Relaxed structures: Si0.34375Ge0.65625/Si0.71875Ge0.28125 on Si0.34375Ge0.65625(001)

Each layer is strained to the substrate's lattice, and an alloy is one quasirandom cell.

Bulk Si0.71875Ge0.28125, strained in its (001) plane (9 Ge and 23 Si atoms), relaxed in r2SCAN+rVV10:
32
Lattice="7.8842 0 0 0 7.8842 0 0 0 10.84" pbc="T T T"
Ge 3.934 0.004 0.689
Si 3.926 3.94 0.687
Si 0.014 3.963 0.707
Si 0.006 7.863 0.711
Si 5.934 0.02 2.038
Si 1.973 3.945 2.038
Si 5.911 3.921 2.006
Si 1.949 7.881 2.07
Si 1.967 1.986 3.378
Si 5.918 1.978 3.374
Si 1.971 5.898 3.384
Ge 5.914 5.906 3.381
Si 0.004 2.001 4.712
Si 3.939 1.996 4.705
Si 0.028 5.884 4.733
Si 3.915 5.888 4.726
Ge 0.038 0.004 6.073
Ge 3.905 -0.001 6.065
Si 3.956 3.943 6.065
Si 7.872 3.939 6.072
Ge 1.972 3.942 7.447
Si 5.913 3.947 7.4
Ge 5.909 7.879 7.447
Si 1.976 0 7.494
Si 1.992 1.958 8.813
Ge 5.89 2.008 8.811
Si 1.969 5.926 8.835
Ge 5.916 5.875 8.835
Ge 0.03 1.974 10.194
Si 3.912 1.999 10.173
Si 0.026 5.909 10.2
Si 3.917 5.886 10.179

A superlattice of the two layers (44 Ge and 52 Si atoms), relaxed in r2SCAN:
96
Lattice="7.8842 0 0 0 7.8842 0 0 0 32.9543" pbc="T T T"
Ge 7.882 7.883 0.648
Ge 3.944 0.008 0.675
Ge 3.965 3.936 0.702
Ge 7.862 3.945 0.699
Ge 1.968 3.955 2.12
Si 5.917 3.961 2.103
Ge 1.958 7.871 2.092
Ge 5.926 7.866 2.099
Ge 1.938 1.959 3.527
Ge 5.947 1.999 3.496
Si 1.966 5.925 3.476
Si 5.919 5.888 3.456
Ge 3.946 5.939 4.83
Ge 3.95 1.946 4.902
Si 7.878 1.973 4.927
Ge 7.881 5.91 4.855
Si 7.855 0.006 6.244
Si 0.024 3.935 6.25
Ge 3.915 3.961 6.269
Si 3.972 7.865 6.263
Si 1.94 3.97 7.63
Ge 5.943 3.97 7.631
Ge 1.968 7.856 7.606
Si 5.917 7.855 7.606
Ge 5.916 1.938 8.996
Ge 1.967 1.998 9.002
Si 1.962 5.89 8.994
Si 5.92 5.943 8.988
Ge 3.945 1.977 10.427
Ge 7.879 1.968 10.432
Ge 3.945 5.908 10.361
Ge 7.879 5.918 10.367
Ge 3.976 3.96 11.844
Ge 7.85 3.965 11.828
Ge 0.006 7.864 11.825
Ge 3.935 7.868 11.82
Ge 1.961 3.976 13.235
Si 5.923 3.973 13.246
Ge 5.914 7.853 13.245
Ge 1.97 7.85 13.258
Ge 1.941 1.978 14.641
Ge 5.944 1.999 14.625
Si 1.967 5.905 14.645
Si 5.918 5.887 14.619
Si -0.001 1.973 16.044
Ge 3.943 2.001 16.027
Ge 3.949 5.881 15.999
Ge 7.878 5.909 16.019
Si -0.001 0.023 17.391
Si 0 3.917 17.387
Si 3.943 3.944 17.413
Ge 3.944 7.881 17.418
Si 5.945 0.025 18.748
Si 1.965 3.94 18.722
Si 5.92 3.915 18.721
Si 1.94 0.001 18.761
Si 1.967 1.987 20.075
Si 5.919 1.977 20.089
Si 1.959 5.896 20.07
Ge 5.928 5.906 20.086
Si 0.008 2.001 21.418
Si 3.935 1.996 21.408
Si 0.033 5.884 21.442
Si 3.911 5.887 21.411
Ge 0.041 0.004 22.779
Si 3.954 3.946 22.761
Si 7.874 3.939 22.777
Ge 3.902 7.88 22.762
Si 5.912 3.948 24.099
Ge 5.907 7.878 24.149
Ge 1.974 3.943 24.15
Si 1.978 7.883 24.199
Si 1.994 1.958 25.515
Ge 5.889 2.01 25.513
Si 1.97 5.926 25.54
Ge 5.916 5.873 25.541
Ge 0.032 1.976 26.898
Si 3.91 2.001 26.876
Si 0.028 5.908 26.907
Si 3.915 5.885 26.885
Ge 3.932 0.005 28.23
Si 3.922 3.938 28.232
Si 0.018 3.963 28.258
Si 0.009 7.863 28.254
Si 5.907 3.921 29.544
Si 5.933 0.021 29.574
Si 1.976 3.945 29.597
Si 1.951 7.882 29.615
Si 1.968 1.979 30.935
Si 5.917 1.979 30.909
Si 1.976 5.905 30.939
Ge 5.907 5.905 30.915
Si 3.949 1.977 32.25
Si 7.877 1.986 32.253
Si 0.017 5.9 32.262
Si 3.924 5.909 32.281
